Relaxed point defects in GaAlLi2O4 (P2/m)

Each is one defect in a periodic cell, named by the atoms that it adds and removes. Nearby atoms may have rearranged, and its site needn't be the most stable one. Unless it was free, the lattice is the bulk crystal's, which may come from another functional.

One Ga vacancy (Al16Ga15Li32O64, net moment 3 μB), relaxed in r2SCAN:
127
Lattice="0 -11.4075 0 9.9004 17.1113 -0.0027 6.5946 0 9.5258" pbc="T T T"
Ga 0 -8.617 0
Ga 0 -5.704 0
Ga 0 -2.791 0
Al 2.465 -1.42 0.026
Ga 4.954 0 0.011
Al 2.465 1.42 0.026
Ga 4.95 2.852 -0.001
Ga 4.95 8.556 -0.001
Al 7.433 9.979 0.005
Al 7.433 12.837 0.005
O 3.257 -5.704 1.034
O 3.269 -2.861 1.044
O 3.269 2.861 1.044
O 8.208 2.859 1.038
O 5.827 4.285 1.047
O 8.139 5.704 1.015
O 5.827 7.122 1.047
O 8.208 8.548 1.038
O 8.211 11.408 1.041
O 0.932 -9.929 1.085
O 0.869 -7.135 1.051
O 0.869 -4.272 1.051
O 0.932 -1.478 1.085
O 5.826 -1.431 1.055
O 3.279 0 1.062
O 5.826 1.431 1.055
Li 1.599 0 2.308
Li 9.141 4.338 2.285
Li 9.141 7.07 2.285
Li 1.678 -8.506 2.408
Li 4.116 -7.134 2.379
Li 4.116 -4.274 2.379
Li 1.678 -2.901 2.408
Li 4.124 -1.416 2.39
Li 6.608 0 2.391
Li 4.124 1.416 2.39
Li 6.617 2.862 2.38
Li 6.51 5.704 2.422
Li 6.617 8.546 2.38
Li 9.08 9.966 2.376
Li 11.544 11.408 2.374
Li 9.08 12.849 2.376
O 4.983 -5.704 3.721
O 4.989 -2.854 3.726
O 7.378 -1.424 3.719
O 4.995 0 3.733
O 7.378 1.424 3.719
O 9.943 2.848 3.718
O 4.989 2.854 3.726
O 7.369 4.28 3.704
O 9.938 5.704 3.703
O 7.369 7.127 3.704
O 12.33 7.133 3.705
O 9.943 8.56 3.718
O 12.33 9.985 3.705
O 9.944 11.408 3.724
O 12.33 12.83 3.705
O 12.33 15.682 3.705
Al 10.721 4.278 4.748
Ga 8.245 5.704 4.747
Al 10.721 7.13 4.748
Ga 3.297 -8.558 4.763
Al 5.773 -7.131 4.765
Ga 3.297 -5.704 4.763
Al 5.773 -4.276 4.765
Ga 3.297 -2.849 4.763
Al 5.774 -1.426 4.775
Ga 3.297 0 4.763
Ga 8.25 0 4.776
Al 5.774 1.426 4.775
Ga 8.248 2.852 4.762
Ga 8.248 8.556 4.762
Al 10.723 9.98 4.758
Al 10.723 12.835 4.758
O 4.165 -9.978 5.819
O 4.165 -7.127 5.818
O 6.551 -5.704 5.799
O 4.165 -4.281 5.818
O 6.552 -2.856 5.806
O 4.165 -1.429 5.819
O 9.126 -1.423 5.819
O 6.557 0 5.82
O 9.126 1.423 5.819
O 6.552 2.856 5.806
O 11.506 2.85 5.797
O 9.117 4.279 5.804
O 11.5 5.704 5.79
O 9.117 7.128 5.804
O 11.506 8.558 5.797
O 11.512 11.408 5.802
Li 4.951 -5.704 7.149
Li 7.415 -4.262 7.147
Li 9.878 -2.842 7.143
Li 9.986 0 7.101
Li 9.878 2.842 7.143
Li 7.415 4.262 7.147
Li 12.371 4.288 7.133
Li 9.887 5.704 7.132
Li 12.371 7.12 7.133
Li 14.817 8.605 7.115
Li 12.379 9.978 7.145
Li 12.379 12.837 7.145
Li 14.817 14.21 7.115
Li 7.354 -1.366 7.239
Li 7.354 1.366 7.239
Li 14.896 5.704 7.215
O 15.563 7.182 8.438
O 15.563 15.633 8.438
O 8.284 -5.704 8.482
O 8.287 -2.844 8.485
O 10.668 -1.418 8.476
O 8.356 0 8.508
O 10.668 1.418 8.476
O 8.287 2.844 8.485
O 13.226 2.843 8.479
O 10.669 4.273 8.469
O 13.216 5.704 8.462
O 10.669 7.135 8.469
O 13.226 8.564 8.479
O 15.626 9.976 8.472
O 13.239 11.408 8.489
O 15.626 12.839 8.472
Al 9.062 -7.133 9.519
Al 9.062 -4.275 9.519
Al 14.03 4.283 9.497
Ga 11.541 5.704 9.512
Al 14.03 7.124 9.497
